Relaxed crystal structures

MnZnSb (P4/nmm), relaxed in r2SCAN:
{"group": "P4/nmm", "origin": 2, "cell": {"a": 4.275, "c": 6.238}, "sites": [["Zn", "2c", 0.25, 0.25, 0.2795], ["Mn", "2a", 0.75, 0.25, 0], ["Sb", "2c", 0.25, 0.25, 0.7152]]}

MnZnSn (P4/nmm), relaxed in r2SCAN:
{"group": "P4/nmm", "origin": 2, "cell": {"a": 4.178, "c": 6.303}, "sites": [["Zn", "2c", 0.25, 0.25, 0.2691], ["Mn", "2a", 0.75, 0.25, 0], ["Sn", "2c", 0.25, 0.25, 0.697]]}

MnZnGe (P4/nmm), relaxed in r2SCAN:
{"group": "P4/nmm", "origin": 2, "cell": {"a": 3.979, "c": 5.974}, "sites": [["Zn", "2c", 0.25, 0.25, 0.3091], ["Mn", "2a", 0.75, 0.25, 0], ["Ge", "2c", 0.25, 0.25, 0.725]]}

MnZnSb (P4/nmm), relaxed in r2SCAN:
{"group": "P4/nmm", "origin": 2, "cell": {"a": 3.798, "c": 7.656}, "sites": [["Mn", "2c", 0.25, 0.25, 0.2682], ["Zn", "2a", 0.75, 0.25, 0], ["Sb", "2c", 0.25, 0.25, 0.6445]]}

MnCuSb (P4/nmm), relaxed in r2SCAN:
{"group": "P4/nmm", "origin": 2, "cell": {"a": 4.107, "c": 6.365}, "sites": [["Mn", "2c", 0.25, 0.25, 0.2852], ["Cu", "2a", 0.75, 0.25, 0], ["Sb", "2c", 0.25, 0.25, 0.7249]]}

MnAlSi (P4/nmm), relaxed in r2SCAN:
{"group": "P4/nmm", "origin": 2, "cell": {"a": 3.781, "c": 5.849}, "sites": [["Al", "2c", 0.25, 0.25, 0.3111], ["Mn", "2a", 0.75, 0.25, 0], ["Si", "2c", 0.25, 0.25, 0.7335]]}

MnInSn (P4/nmm), relaxed in r2SCAN:
{"group": "P4/nmm", "origin": 2, "cell": {"a": 4.492, "c": 6.569}, "sites": [["In", "2c", 0.25, 0.25, 0.2913], ["Mn", "2a", 0.75, 0.25, 0], ["Sn", "2c", 0.25, 0.25, 0.7328]]}

MnInSn (P4/nmm), relaxed in PBE:
{"group": "P4/nmm", "origin": 2, "cell": {"a": 4.484, "c": 6.513}, "sites": [["In", "2c", 0.25, 0.25, 0.2854], ["Mn", "2a", 0.75, 0.25, 0], ["Sn", "2c", 0.25, 0.25, 0.7358]]}

MnHgSn (P4/nmm), relaxed in r2SCAN:
{"group": "P4/nmm", "origin": 2, "cell": {"a": 4.493, "c": 6.474}, "sites": [["Hg", "2c", 0.25, 0.25, 0.2796], ["Mn", "2a", 0.75, 0.25, 0], ["Sn", "2c", 0.25, 0.25, 0.7173]]}
